Relaxed point defects in SbZrInHf2Rb3CsO12 (P3m1)

Each is one defect in a periodic cell, named by the atoms that it adds and removes. Nearby atoms may have rearranged, and its site needn't be the most stable one. Unless it was free, the lattice is the bulk crystal's, which may come from another functional.

O in place of one In atom (Cs3Hf6In2O37Rb9Sb3Zr3, charge -5), loosely relaxed in r2SCAN:
63
Lattice="0 0 10.162 8.8284 5.0971 0 0 10.1941 0" pbc="T T T"
O 0.002 1.55 1.123
O 1.602 4.322 1.127
O 7.23 9.42 1.123
Rb 2.863 1.745 1.212
O 4.413 4.298 1.161
Rb 0.001 6.703 1.212
O 2.985 6.768 1.162
Rb 5.971 6.845 1.217
O 1.429 9.32 1.162
O 4.417 9.394 1.162
O 5.844 11.868 1.163
O 7.402 14.418 1.162
Zr 5.886 3.399 2.218
Zr 2.944 8.495 2.218
Rb 0.002 0.046 3.394
Zr 0.007 3.401 3.383
Rb 2.908 5.076 3.395
Rb 5.925 10.172 3.393
O 1.783 2.365 3.581
O 7.057 7.472 3.588
O 8.827 10.554 3.581
O 5.806 4.986 3.755
O 4.277 7.629 3.756
O 1.531 7.777 3.758
O 3.033 10.077 3.756
O 4.558 12.729 3.758
O 7.3 12.876 3.757
Hf 5.761 6.724 4.871
Hf -0.001 6.947 4.871
Hf 3.073 11.816 4.87
O 0.016 3.407 5.17
In 5.886 3.4 5.333
In 2.945 8.493 5.333
O 1.93 2.276 6.405
O 5.669 5.178 6.409
O 4.378 7.421 6.41
O 6.903 7.381 6.408
O 1.298 7.786 6.41
O 3.165 10.27 6.41
O 8.816 10.726 6.405
O 4.455 12.515 6.409
O 7.536 12.901 6.411
Rb 0.001 0.27 6.636
Rb 2.698 4.956 6.635
Rb 6.118 10.057 6.637
Hf 5.804 6.748 7.918
Hf 3.025 11.844 7.919
Hf 8.827 11.988 7.918
Cs 0.001 3.397 8.786
Cs 5.884 3.399 8.834
Cs 2.943 8.492 8.834
O 2.981 3.416 8.948
O 7.354 5.902 8.948
O 1.506 5.969 8.948
O 5.847 8.513 8.948
O 1.476 10.998 8.946
O 7.32 11.069 8.946
O 4.295 5.878 9.01
O -0.001 8.631 9.01
O 4.533 10.974 9.011
Sb 0.001 0.032 10.157
Sb 2.915 5.08 10.157
Sb 5.915 10.178 10.158

O in place of one In atom (Cs3Hf6In2O37Rb9Sb3Zr3, charge -2, atomic moments summing to 0.9 μB), loosely relaxed in r2SCAN:
63
Lattice="0 0 10.162 8.8284 5.0971 0 0 10.1941 0" pbc="T T T"
Sb 0.008 0.045 0.008
Sb 2.917 5.076 0.02
Sb 5.933 10.174 0.029
O 0.016 1.643 1.158
O 1.53 4.269 1.169
O 4.373 4.276 1.171
O 7.407 4.286 1.179
O 2.957 6.73 1.18
Rb 5.906 6.798 1.236
O 1.436 9.369 1.185
O 4.48 9.35 1.198
O 7.317 9.361 1.176
O 5.901 11.832 1.201
Rb 0.004 6.794 1.257
Rb 2.957 11.883 1.255
Zr 2.936 8.491 2.245
Zr 5.894 13.58 2.242
Zr 0.078 3.418 2.444
Rb 2.931 5.068 3.468
O 7.353 7.435 3.521
Rb 0.034 10.185 3.466
Rb 5.925 10.174 3.492
O 1.553 2.514 3.599
O 0.015 5.149 3.599
O 5.856 5.018 3.739
O 4.351 7.633 3.762
O 1.561 7.658 3.758
O 2.958 10.106 3.767
O 4.496 12.774 3.757
O 7.306 12.783 3.761
Hf 5.872 6.773 4.797
Hf 2.938 1.721 4.852
Hf 0.019 6.759 4.853
In 5.91 13.603 5.342
In 2.988 8.501 5.354
O 7.116 8.467 5.402
O 7.314 7.427 6.341
O 1.803 2.343 6.42
O 5.893 5.3 6.382
O 0.024 5.493 6.433
O 1.364 7.65 6.387
O 4.63 7.55 6.406
O 3.082 10.341 6.397
O 4.338 12.666 6.394
O 7.552 12.779 6.393
Rb 0.069 0.065 6.692
Rb 2.816 5.018 6.671
Rb 5.913 10.326 6.779
Hf 0.02 6.834 7.92
Hf 2.972 11.892 7.922
Hf 5.795 6.755 7.979
Cs 0.017 3.415 8.68
Cs 2.952 8.515 8.847
Cs 5.905 13.59 8.843
O 2.967 3.449 9.003
O 1.533 5.947 9.01
O 4.347 5.906 9.004
O 7.385 5.944 8.965
O 5.896 8.52 8.98
O 0.015 8.609 9.018
O 1.464 11.03 9.006
O 7.352 11.05 9.029
O 4.503 11.006 9.056

O in place of one In atom (Cs3Hf6In2O37Rb9Sb3Zr3, charge -4, atomic moments summing to 0.9 μB), loosely relaxed in r2SCAN:
63
Lattice="0 0 10.162 8.8284 5.0971 0 0 10.1941 0" pbc="T T T"
Sb 2.891 5.067 0.027
Sb 8.814 5.14 0.026
Sb 5.916 10.16 0.026
Rb 2.917 1.697 1.231
O 4.383 4.271 1.161
O 8.811 6.706 1.163
O 2.948 6.756 1.162
O 1.415 9.343 1.196
O 4.425 9.37 1.184
O 7.271 9.373 1.163
O 5.857 11.843 1.197
Rb 8.814 11.872 1.231
O 7.385 14.438 1.184
O 1.551 4.293 1.258
Rb 5.947 6.831 1.28
Zr 2.93 8.496 2.251
Zr 5.881 13.579 2.251
Zr 0.1 3.456 2.766
Rb 3.158 5.218 3.408
O 1.526 2.078 3.519
Rb 5.82 10.179 3.462
O 8.446 10.475 3.519
Rb 8.784 15.242 3.461
O 7.31 7.617 3.677
O 4.432 2.6 3.771
O 5.907 5.05 3.761
O 1.527 7.632 3.772
O 4.384 7.687 3.761
O 2.975 10.033 3.784
O 7.234 12.85 3.784
O 1.108 4.039 4.399
Hf 5.914 6.812 4.876
Hf 2.912 11.836 4.863
Hf 8.765 11.893 4.863
In 5.847 3.41 5.35
In 2.934 8.454 5.35
O 1.788 2.259 6.441
O 5.767 5.226 6.397
O 4.467 7.476 6.397
O 1.299 7.651 6.416
O 3.083 10.285 6.403
O 8.736 10.611 6.441
O 4.333 12.589 6.416
O 7.506 12.816 6.403
O 7.014 7.447 6.46
Rb 2.718 4.968 6.645
Rb 8.812 5.239 6.684
Rb 6.001 10.108 6.684
Hf 5.822 6.759 7.927
Hf 2.976 11.849 7.926
Hf 8.808 11.942 7.925
Cs 8.806 8.482 8.721
Cs 5.862 3.39 8.844
Cs 2.925 8.477 8.844
O 2.924 3.408 9.016
O 1.471 5.924 9.016
O 4.291 5.875 9.017
O 7.345 5.903 9
O 5.842 8.506 9
O 1.452 10.994 9.001
O 4.503 10.971 9.029
O 7.305 11.051 9.001
O 8.81 13.705 9.029

Cs in place of one O atom (Cs4Hf6In3O35Rb9Sb3Zr3, charge +1), loosely relaxed in r2SCAN:
63
Lattice="0 0 10.162 8.8284 5.0971 0 0 10.1941 0" pbc="T T T"
Sb 2.919 5.097 0.017
O 1.468 9.475 1.147
O 0.029 1.69 1.152
O 1.544 4.218 1.215
O 4.344 4.277 1.165
O 7.451 4.381 1.199
O 2.915 6.704 1.186
Cs 7.444 9.631 1.227
Rb 3.12 11.844 1.191
Rb 5.831 6.714 1.261
Rb 0.161 7.131 1.308
O 4.485 9.204 1.275
O 6.085 11.961 1.427
Zr 2.973 8.489 2.235
Zr 5.93 3.458 2.264
Zr 0.495 3.074 2.488
Rb 3.049 5.122 3.495
Rb 0.068 10.115 3.497
Rb 5.743 10.286 3.56
O 1.737 2.372 3.687
O 4.427 7.651 3.749
O 7.56 7.666 3.73
O 3.062 10.081 3.743
O 0.134 4.943 3.766
O 5.979 5.075 3.815
O 1.562 7.636 3.789
O 4.577 12.776 3.804
O 7.402 12.797 3.801
Hf 0.038 6.79 4.847
Hf 5.91 6.802 4.83
Hf 3.091 11.816 4.876
In 2.94 8.475 5.348
In 8.726 8.57 5.401
In 5.915 13.606 5.378
O 1.569 2.529 6.225
O 2.758 10.389 6.314
O 4.202 2.508 6.389
O 5.84 5.287 6.398
O 4.556 7.538 6.366
O 7.165 7.545 6.368
O 1.298 7.56 6.383
O 8.823 10.41 6.389
O 7.523 12.665 6.398
Rb 5.923 10.176 6.575
Rb 2.915 5.142 6.707
Rb 8.753 5.072 6.695
Hf 2.687 1.841 7.823
Hf 5.82 6.742 7.929
Hf 8.801 11.925 7.948
O 4.172 10.96 8.43
Cs 8.784 8.484 8.683
Cs 2.835 8.454 8.789
O 7.303 10.998 8.818
Cs 5.839 3.384 8.866
O 5.819 8.524 8.87
O 1.342 0.868 8.958
O 2.875 3.462 9.002
O 4.325 5.916 9.002
O 7.352 5.952 9.018
O 8.784 13.665 9.021
O 1.439 5.893 9.069
Sb 5.419 10.328 9.688
Sb 8.814 5.132 10.147

Cs in place of one O atom (Cs4Hf6In3O35Rb9Sb3Zr3, charge +3), loosely relaxed in r2SCAN:
63
Lattice="0 0 10.162 8.8284 5.0971 0 0 10.1941 0" pbc="T T T"
Sb 2.911 5.114 0.026
O 4.555 9.407 1.12
O 5.842 11.786 1.056
O 4.381 4.268 1.166
O 7.417 4.308 1.169
O 2.968 6.75 1.189
O 8.824 6.764 1.165
O 1.509 9.492 1.16
Cs 7.688 9.706 1.174
Rb 3.008 11.889 1.179
O 1.581 4.211 1.275
Rb 5.878 6.742 1.252
Rb 0.237 7.206 1.302
Zr 5.902 13.59 2.213
Zr 3.026 8.507 2.25
Zr 0.498 3.001 2.554
Rb 3.061 5.111 3.497
Rb 0.035 10.049 3.484
Rb 5.835 10.192 3.576
O 7.39 12.648 3.647
O 1.721 2.238 3.706
O 5.966 4.984 3.746
O 4.479 7.644 3.664
O 0.175 4.883 3.809
O 7.588 7.617 3.755
O 1.6 7.654 3.776
O 3.119 10.031 3.771
O 4.605 12.705 3.752
Hf 0.026 6.761 4.824
Hf 5.91 6.772 4.81
Hf 3.134 11.777 4.887
In 5.896 3.408 5.344
In 2.92 8.467 5.37
In 8.723 8.555 5.455
O 1.591 2.52 6.244
O 4.547 7.549 6.332
O 7.506 12.67 6.326
O 4.223 2.497 6.394
O 5.835 5.316 6.371
O 1.254 7.536 6.4
O 7.114 7.584 6.372
O 2.865 10.385 6.386
O 8.734 10.418 6.415
Rb 2.889 5.15 6.716
Rb 8.762 5.095 6.685
Rb 5.824 10.214 6.656
Hf 2.715 1.849 7.845
Hf 5.804 6.79 7.926
Hf 8.766 11.93 7.939
Cs 8.789 8.469 8.661
Cs 5.824 3.469 8.787
Cs 2.834 8.49 8.789
O 4.186 11.122 8.786
O 1.329 0.88 8.949
O 2.85 3.506 8.993
O 4.303 5.962 8.999
O 7.334 5.984 9.008
O 5.826 8.627 8.998
O 7.153 11.028 8.961
O 8.769 13.667 8.997
O 1.363 5.917 9.11
Sb 5.48 10.375 9.845
Sb 8.801 5.136 10.134

Cs in place of one O atom (Cs4Hf6In3O35Rb9Sb3Zr3, charge -1), loosely relaxed in r2SCAN:
63
Lattice="0 0 10.162 8.8284 5.0971 0 0 10.1941 0" pbc="T T T"
Sb 8.784 5.171 0.051
Rb 3.199 1.926 0.742
O 4.424 9.457 1.133
O 7.173 9.457 1.062
O 5.88 11.833 1.118
Rb 0.032 6.829 1.203
Rb 5.806 6.776 1.236
O 8.666 6.764 1.19
O 2.921 6.891 1.21
O 7.416 14.441 1.194
O 4.492 4.304 1.311
O 1.41 9.557 1.277
O 1.292 4.036 1.616
Zr 2.935 8.558 2.227
Zr 5.883 13.552 2.222
Zr 8.404 8.734 2.324
Cs 1.635 1.856 3.153
Rb 2.912 5.15 3.411
Rb 5.808 10.204 3.403
Rb 8.512 14.999 3.547
O 7.206 7.557 3.624
O 8.528 10.387 3.6
O 4.315 7.6 3.748
O 1.472 7.703 3.731
O 5.812 4.99 3.807
O 4.439 12.742 3.757
O 7.195 12.74 3.791
O 3.101 9.991 3.863
Hf 5.838 6.761 4.845
Hf 8.775 11.948 4.837
Hf 3.482 11.58 5.132
In 2.953 8.341 5.342
In 0.012 3.477 5.438
In 5.916 3.452 5.359
O 2.005 2.144 6.134
O 5.887 5.266 6.418
O 4.565 7.485 6.391
O 7.142 7.522 6.361
O 1.294 7.644 6.369
O 8.757 10.552 6.373
O 7.579 12.862 6.353
O 3.274 10.108 6.5
O 4.65 12.393 6.486
Rb 0.031 0.082 6.732
Rb 2.906 5.086 6.664
Rb 6.063 10.068 6.706
Hf 5.9 6.808 7.936
Hf 2.947 11.732 7.925
Hf 8.771 12.031 7.924
O 2.988 3.305 8.579
Cs 5.869 3.46 8.844
O 1.432 6.09 8.826
Cs 0.075 3.461 8.902
Cs 2.925 8.485 8.858
O 4.502 10.976 8.916
O 1.403 0.842 9.006
O 4.401 6 8.952
O 7.403 5.962 8.995
O 5.903 8.558 8.979
O 7.294 11.068 8.964
O 8.821 13.738 9.055
Sb 2.918 5.194 10.101
Sb 5.846 10.228 10.07

Cs in place of one O atom (Cs4Hf6In3O35Rb9Sb3Zr3, charge +2, atomic moments summing to 0.9 μB), loosely relaxed in r2SCAN:
63
Lattice="0 0 10.162 8.8284 5.0971 0 0 10.1941 0" pbc="T T T"
Sb 2.923 5.114 0.008
O 0.007 1.661 1.157
O 1.564 4.221 1.234
O 4.364 4.279 1.16
O 7.422 4.321 1.163
O 2.946 6.738 1.174
Rb 5.85 6.725 1.23
Rb 0.2 7.157 1.237
O 4.463 9.374 1.182
O 1.472 9.473 1.151
Rb 3.039 11.866 1.185
O 5.856 11.87 1.167
Cs 7.56 9.689 1.368
Zr 2.987 8.496 2.231
Zr 5.908 13.589 2.201
Zr 0.524 3.018 2.503
Rb 3.065 5.128 3.479
Rb 0.027 10.055 3.474
O 1.729 2.305 3.737
O 5.974 5.012 3.749
O 7.592 7.638 3.727
O 4.467 7.66 3.67
Rb 5.716 10.246 3.659
O 7.383 12.653 3.661
O 0.203 4.896 3.819
O 1.579 7.641 3.753
O 3.044 10.047 3.787
O 4.577 12.742 3.787
Hf 0.038 6.763 4.813
Hf 5.923 6.781 4.791
Hf 3.116 11.792 4.922
In 5.91 13.601 5.341
In 2.934 8.465 5.357
In 8.733 8.559 5.443
O 1.585 2.507 6.267
O 5.846 5.299 6.35
O 4.559 7.525 6.311
O 7.529 12.676 6.32
O 4.231 2.494 6.413
O 1.282 7.55 6.366
O 7.139 7.56 6.354
O 2.889 10.38 6.402
O 8.768 10.42 6.411
Rb 2.897 5.139 6.704
Rb 8.778 5.097 6.684
Rb 5.863 10.208 6.697
Hf 2.718 1.84 7.866
Hf 5.815 6.763 7.912
Hf 8.792 11.929 7.936
Cs 8.762 8.505 8.719
Cs 5.839 3.434 8.803
Cs 2.856 8.494 8.783
O 4.194 11.122 8.79
O 5.786 8.537 8.889
O 7.261 11.071 8.904
O 1.332 0.888 8.958
O 2.85 3.497 8.992
O 4.315 5.935 8.982
O 7.35 5.968 9.003
O 8.79 13.68 8.981
O 1.424 5.922 9.069
Sb 5.505 10.332 9.832
Sb 8.803 5.124 10.129

Rb in place of one O atom (Cs3Hf6In3O35Rb10Sb3Zr3, charge +1), loosely relaxed in r2SCAN:
63
Lattice="0 0 10.162 8.8284 5.0971 0 0 10.1941 0" pbc="T T T"
Sb 2.922 5.082 0.043
Rb 8.188 10.105 0.821
O 8.766 6.897 1.091
O 4.212 9.314 1.093
O 4.381 4.342 1.173
O 7.389 4.482 1.213
O 2.855 6.719 1.212
Rb 5.853 6.833 1.213
O 1.422 9.61 1.218
Rb 3.091 11.867 1.227
O 1.705 4.116 1.319
O 6.012 12 1.256
Rb 0.103 7.473 1.516
Zr 5.877 3.466 2.219
Zr 2.95 8.479 2.282
Zr 0.398 3.112 2.505
Rb 5.91 10.195 3.278
Rb 3.035 5.134 3.522
Rb 8.819 15.259 3.531
O 1.597 2.328 3.746
O 0.094 4.947 3.717
O 4.432 7.683 3.657
O 7.505 7.687 3.694
O 5.936 5.053 3.771
O 1.533 7.683 3.82
O 3.072 10.069 3.808
O 4.527 12.759 3.803
O 7.352 12.758 3.793
Hf 5.886 6.777 4.78
Hf 0.02 6.779 4.877
Hf 3.081 11.803 4.902
In 2.939 8.471 5.379
In 8.759 8.519 5.403
In 5.919 13.556 5.354
O 1.622 2.47 6.287
O 5.844 5.227 6.344
O 4.521 7.425 6.279
O 7.159 7.486 6.302
O 0.007 5.285 6.356
O 1.314 7.524 6.397
O 2.908 10.362 6.418
O 4.259 12.623 6.43
O 7.569 12.677 6.384
Rb 5.867 10.178 6.585
Rb 2.88 5.071 6.745
Rb 8.801 15.255 6.719
Hf 2.847 1.745 7.921
Hf 5.785 6.653 7.883
Hf 8.803 11.936 7.981
Cs 8.758 8.39 8.567
O 5.681 8.436 8.697
O 7.289 11.032 8.734
Cs 2.808 8.443 8.815
O 4.29 11.002 8.893
Cs 5.859 13.537 8.871
O 1.358 0.866 8.96
O 2.875 3.442 9.019
O 4.286 5.892 8.992
O 7.346 5.936 8.978
O 8.779 13.671 9.07
O 1.375 5.843 9.16
Sb 5.589 10.044 9.923
Sb 8.796 5.186 10.155

Rb in place of one O atom (Cs3Hf6In3O35Rb10Sb3Zr3, charge +3), loosely relaxed in r2SCAN:
63
Lattice="0 0 10.162 8.8284 5.0971 0 0 10.1941 0" pbc="T T T"
Sb 5.97 10.146 0.08
O 4.393 4.233 1.132
O 2.966 6.703 1.148
O 1.469 9.378 1.127
O 7.451 14.494 1.121
O 0.08 1.626 1.182
O 1.588 4.229 1.212
Rb 5.903 6.763 1.247
O 4.512 9.346 1.18
O 5.944 11.816 1.184
Rb 0.044 6.817 1.257
O 7.354 9.351 1.257
Rb 3.002 11.866 1.277
Zr 0.053 3.364 2.184
Zr 2.965 8.447 2.181
Zr 5.959 13.612 2.175
Rb 0.02 0.022 3.428
Rb 5.848 10.219 3.422
Rb 2.945 5.088 3.452
O 7.314 7.671 3.628
O 8.788 10.254 3.615
O 5.847 5.018 3.732
O 4.312 7.643 3.747
O 1.524 7.734 3.749
O 3.015 10.106 3.702
O 4.547 12.729 3.715
O 7.334 12.867 3.751
O 1.383 2.621 4.118
Hf 3.073 11.826 4.664
Hf 5.812 6.759 4.788
Hf 0.002 6.866 4.789
In 8.274 8.852 5.037
In 5.856 3.402 5.327
In 2.921 8.495 5.343
O 0.042 5.237 6.339
O 7.179 7.561 6.298
O 2.784 10.518 6.346
O 4.01 2.512 6.36
O 5.85 5.287 6.366
O 1.271 7.543 6.374
O 4.572 7.581 6.377
O 7.441 12.535 6.363
Rb 2.967 5.169 6.696
Rb 8.627 14.963 6.658
Rb 0.967 2.358 6.76
Rb 5.851 10.184 6.753
Hf 5.889 6.793 7.945
Hf 0.016 6.752 7.961
Hf 3.21 11.777 8.133
Cs 2.964 8.449 8.812
Cs 5.941 13.601 8.819
O 7.495 5.95 8.927
O 2.934 3.385 8.962
O 1.537 5.875 8.994
O 4.41 5.894 8.984
O 0.033 8.51 8.979
O 5.922 8.524 9.028
O 1.511 11.037 8.959
O 7.342 11.001 9.033
O 4.593 10.957 9.078
Cs 8.744 8.612 9.167
Sb 0.059 10.181 10.122
Sb 2.989 5.071 10.151

Rb in place of one O atom (Cs3Hf6In3O35Rb10Sb3Zr3, charge -1), loosely relaxed in r2SCAN:
63
Lattice="0 0 10.162 8.8284 5.0971 0 0 10.1941 0" pbc="T T T"
Sb 2.981 5.067 0.03
Sb 0.032 10.179 0.015
Sb 5.963 10.152 0.05
O 4.493 9.281 1.107
O 1.5 9.351 1.136
O 5.982 11.828 1.119
O 0.092 1.589 1.197
Rb 2.971 1.781 1.184
O 2.972 6.7 1.2
O 7.347 9.322 1.218
O 7.525 14.46 1.196
Rb 0.058 6.739 1.295
Rb 5.943 6.754 1.282
O 1.466 4.245 1.41
O 4.565 4.292 1.398
Zr 2.98 8.407 2.172
Zr 6.045 13.569 2.225
Zr 0.059 3.327 2.382
Rb 5.787 10.232 3.179
Rb 3.019 5.021 3.503
Rb 0.101 10.15 3.476
O 4.659 12.664 3.644
O 1.639 2.401 3.723
O 4.374 7.545 3.745
O 7.439 7.509 3.707
O 1.575 7.634 3.745
O 3.124 9.977 3.663
O 0.131 4.993 3.775
O 5.998 4.969 3.826
O 7.423 12.765 3.783
Hf 3.17 11.742 4.533
Hf 5.918 6.751 4.847
Hf 0.043 6.764 4.859
In 2.963 8.435 5.307
In 7.468 9.242 5.287
In 5.886 13.577 5.349
O 4.053 2.447 6.194
Rb 1.019 2.905 6.205
O 2.608 10.506 6.2
O 5.783 5.263 6.405
O 7.317 7.317 6.411
O 1.278 7.666 6.36
O 4.642 7.683 6.387
O 7.438 12.608 6.398
O 0.172 5.365 6.48
Rb 8.674 15.127 6.72
Rb 3.036 5.306 6.816
Rb 5.522 10.446 6.94
Hf 5.98 6.844 7.969
Hf 3.024 11.564 7.997
Hf 8.782 11.905 7.98
O 2.666 3.143 8.364
Cs 2.948 8.415 8.819
Cs 5.775 3.452 8.863
O 1.388 10.94 8.924
O 1.418 6.066 9.02
O 4.498 6.091 8.975
O 5.952 8.61 8.965
O 7.279 11.024 8.999
O 8.771 13.663 9.019
Cs 0.029 3.453 9.119
O 7.436 5.939 9.05
O 4.444 11.024 9.22

Rb in place of one O atom (Cs3Hf6In3O35Rb10Sb3Zr3, charge -3), loosely relaxed in r2SCAN:
63
Lattice="0 0 10.162 8.8284 5.0971 0 0 10.1941 0" pbc="T T T"
Sb 8.748 5.194 0.117
Rb 3.092 1.88 0.656
O 7.227 9.512 1.039
O 4.477 9.433 1.14
O 5.841 11.841 1.09
Rb 0.05 6.839 1.211
O 2.894 6.86 1.188
O 4.487 4.304 1.25
Rb 5.745 6.769 1.265
O 7.38 14.384 1.265
O 8.428 6.797 1.606
O 1.541 9.554 1.641
O 1.318 3.883 1.705
Zr 5.853 13.549 2.202
Zr 3.01 8.502 2.279
Zr 8.38 8.658 2.345
Rb 1.717 1.749 3.1
Rb 2.872 5.079 3.393
Rb 5.86 10.291 3.366
O 8.578 10.368 3.627
Rb 8.544 15.048 3.604
O 4.409 2.593 3.666
O 6.94 7.832 3.736
O 5.837 5.018 3.806
O 4.203 7.472 3.829
O 1.473 7.684 3.788
O 7.212 12.747 3.775
O 3.216 9.968 3.887
Hf 8.795 11.915 4.832
Hf 5.773 6.774 4.893
Hf 3.575 11.597 5.036
In 5.988 3.488 5.332
In 8.813 8.462 5.335
In 2.92 8.378 5.381
O 2.166 2.327 5.948
O 8.799 10.424 6.318
O 7.597 12.795 6.332
O 5.791 5.245 6.444
O 4.542 7.546 6.425
O 7.15 7.453 6.409
O 1.303 7.592 6.393
O 4.819 12.328 6.368
O 3.277 10.166 6.468
Rb 2.881 5.156 6.605
Rb 6.091 9.997 6.678
Rb 0.016 0.057 6.786
Hf 3.116 11.874 7.797
Hf 8.769 11.956 7.909
Hf 5.833 6.819 7.967
O 3.091 3.452 8.524
O 1.553 1.032 8.596
Cs 5.91 3.464 8.849
O 1.454 6.046 8.806
Cs 0.088 3.4 8.935
Cs 2.824 8.581 8.916
O 4.534 10.994 8.905
O 7.283 11.01 8.931
O 4.319 6.027 8.97
O 7.253 5.991 9.021
O 5.871 8.56 8.988
O 8.74 13.59 8.958
Sb 2.882 5.162 10.077
Sb 5.852 10.223 10.071

Rb in place of one O atom (Cs3Hf6In3O35Rb10Sb3Zr3, charge +2, atomic moments summing to 1 μB), loosely relaxed in r2SCAN:
63
Lattice="0 0 10.162 8.8284 5.0971 0 0 10.1941 0" pbc="T T T"
Sb 2.914 5.107 0.014
O 1.539 4.236 1.242
O 4.364 4.275 1.165
O 7.416 4.335 1.167
O 2.948 6.735 1.181
Rb 5.875 6.775 1.22
O 8.801 6.797 1.155
O 4.446 9.364 1.176
O 1.472 9.505 1.166
Rb 3.032 11.874 1.183
O 5.89 11.856 1.172
Rb 0.22 7.204 1.255
Rb 7.69 9.849 1.35
Zr 5.908 13.59 2.197
Zr 3.001 8.483 2.255
Zr 0.478 3.039 2.533
Rb 3.06 5.109 3.485
Rb 0.031 10.07 3.481
Rb 5.783 10.202 3.548
O 4.477 7.638 3.633
O 1.732 2.274 3.661
O 5.972 5.004 3.744
O 7.573 7.657 3.722
O 7.397 12.662 3.668
O 0.173 4.886 3.814
O 1.586 7.639 3.769
O 3.089 10.031 3.807
O 4.595 12.712 3.784
Hf 0.032 6.768 4.826
Hf 5.906 6.771 4.783
Hf 3.106 11.794 4.896
In 5.905 13.596 5.332
In 2.919 8.474 5.374
In 8.732 8.553 5.469
O 1.591 2.499 6.256
O 5.844 5.286 6.344
O 4.537 7.503 6.285
O 7.129 7.553 6.344
O 7.519 12.674 6.326
O 4.221 2.492 6.406
O 1.273 7.556 6.375
O 2.882 10.387 6.405
O 8.771 10.418 6.412
Rb 2.893 5.129 6.705
Rb 8.777 5.098 6.687
Rb 5.85 10.217 6.66
Hf 2.752 1.822 7.872
Hf 5.811 6.742 7.9
Hf 8.795 11.936 7.941
Cs 5.837 3.431 8.8
Cs 2.847 8.492 8.794
O 5.765 8.53 8.833
Cs 8.747 8.496 8.778
O 4.238 11.109 8.828
O 7.275 11.064 8.924
O 1.34 0.892 8.959
O 2.845 3.491 8.994
O 4.309 5.929 8.986
O 7.345 5.963 8.997
O 8.788 13.685 8.991
O 1.42 5.928 9.074
Sb 5.55 10.275 9.865
Sb 8.805 5.146 10.136

Rb in place of one O atom (Cs3Hf6In3O35Rb10Sb3Zr3, charge -2, atomic moments summing to 1 μB), loosely relaxed in r2SCAN:
63
Lattice="0 0 10.162 8.8284 5.0971 0 0 10.1941 0" pbc="T T T"
Sb 8.774 5.176 0.084
Rb 3.151 1.9 0.749
O 7.223 9.49 1.039
O 4.463 9.438 1.143
O 5.864 11.832 1.113
Rb 0.042 6.833 1.2
Rb 5.782 6.77 1.24
O 2.91 6.885 1.202
O 4.489 4.308 1.269
O 7.386 14.402 1.26
O 8.574 6.8 1.372
O 1.496 9.596 1.452
O 1.342 3.94 1.697
Zr 5.858 13.547 2.221
Zr 2.971 8.536 2.254
Zr 8.413 8.673 2.315
Rb 1.69 1.787 3.111
Rb 2.895 5.128 3.408
Rb 5.831 10.229 3.391
O 7.058 7.674 3.645
O 8.544 10.377 3.599
Rb 8.527 15.061 3.569
O 4.386 2.572 3.718
O 1.459 7.711 3.747
O 5.808 5 3.811
O 4.26 7.565 3.786
O 7.192 12.752 3.789
O 3.132 9.999 3.887
Hf 8.78 11.928 4.819
Hf 5.799 6.768 4.863
Hf 3.503 11.6 5.099
In 0.001 3.415 5.335
In 5.946 3.467 5.353
In 2.929 8.365 5.361
O 2.048 2.227 6.062
O 8.779 10.468 6.324
O 7.586 12.816 6.341
O 5.842 5.258 6.432
O 4.549 7.518 6.404
O 7.15 7.495 6.364
O 1.299 7.599 6.368
O 4.716 12.366 6.44
O 3.258 10.14 6.501
Rb 2.897 5.105 6.634
Rb 6.071 10.038 6.694
Rb 0.035 0.071 6.764
Hf 5.865 6.816 7.943
Hf 3.023 11.793 7.884
Hf 8.775 11.978 7.906
O 3.046 3.372 8.573
O 1.452 6.051 8.798
O 1.488 0.927 8.864
Cs 0.079 3.436 8.897
Cs 5.899 3.46 8.853
Cs 2.888 8.513 8.888
O 4.516 10.99 8.925
O 7.288 11.039 8.943
O 4.367 5.998 8.96
O 7.336 5.997 8.986
O 5.886 8.561 8.98
O 8.796 13.644 8.984
Sb 2.906 5.169 10.091
Sb 5.855 10.225 10.075

Rb in place of one In atom (Cs3Hf6In2O36Rb10Sb3Zr3, charge -2), loosely relaxed in r2SCAN:
63
Lattice="0 0 10.162 8.8284 5.0971 0 0 10.1941 0" pbc="T T T"
Sb 0.001 0.046 0.009
Sb 2.904 5.074 0.007
Sb 5.926 10.171 0.009
O 0.002 1.665 1.153
O 1.503 4.265 1.153
O 4.348 4.265 1.183
O 7.407 4.298 1.186
O 2.925 6.729 1.183
Rb 0 6.812 1.249
Rb 5.874 6.79 1.25
O 1.424 9.395 1.184
O 4.484 9.362 1.186
O 7.33 9.362 1.152
O 5.905 11.826 1.185
Rb 2.957 11.886 1.249
Zr 5.886 3.398 2.232
Zr 2.943 8.495 2.233
Zr 0.002 3.399 2.331
Rb 0.001 0.036 3.454
Rb 2.914 5.08 3.451
Rb 5.919 10.177 3.454
O 1.577 2.49 3.585
O 0.003 5.217 3.585
O 7.257 7.588 3.587
O 5.857 5.009 3.738
O 1.535 7.718 3.738
O 4.323 7.662 3.739
O 2.977 10.105 3.737
O 4.508 12.762 3.738
O 7.297 12.814 3.737
Hf 5.823 6.758 4.825
Hf 0 6.872 4.825
Hf 3.01 11.855 4.825
In 5.887 3.399 5.34
In 2.945 8.495 5.339
Rb 0.002 3.398 5.468
O 1.917 2.292 6.428
O 5.719 5.207 6.387
O 6.918 7.385 6.427
O 4.432 7.454 6.388
O 1.296 7.726 6.384
O 3.106 10.303 6.387
O 8.821 10.707 6.428
O 4.402 12.542 6.384
O 7.536 12.835 6.387
Rb 0.003 0.095 6.714
Rb 2.859 5.049 6.713
Rb 5.969 10.145 6.714
Hf 5.805 6.748 7.937
Hf 0 6.891 7.939
Hf 3.026 11.845 7.939
Cs 0.001 3.398 8.8
Cs 5.886 3.398 8.839
Cs 2.943 8.495 8.84
O 2.949 3.417 9.001
O 1.491 5.941 9.001
O 4.303 5.882 9.026
O 7.372 5.931 9.002
O 5.881 8.514 9.002
O 0 8.624 9.028
O 1.458 11.029 9.002
O 4.526 10.978 9.029
O 7.338 11.039 9.002
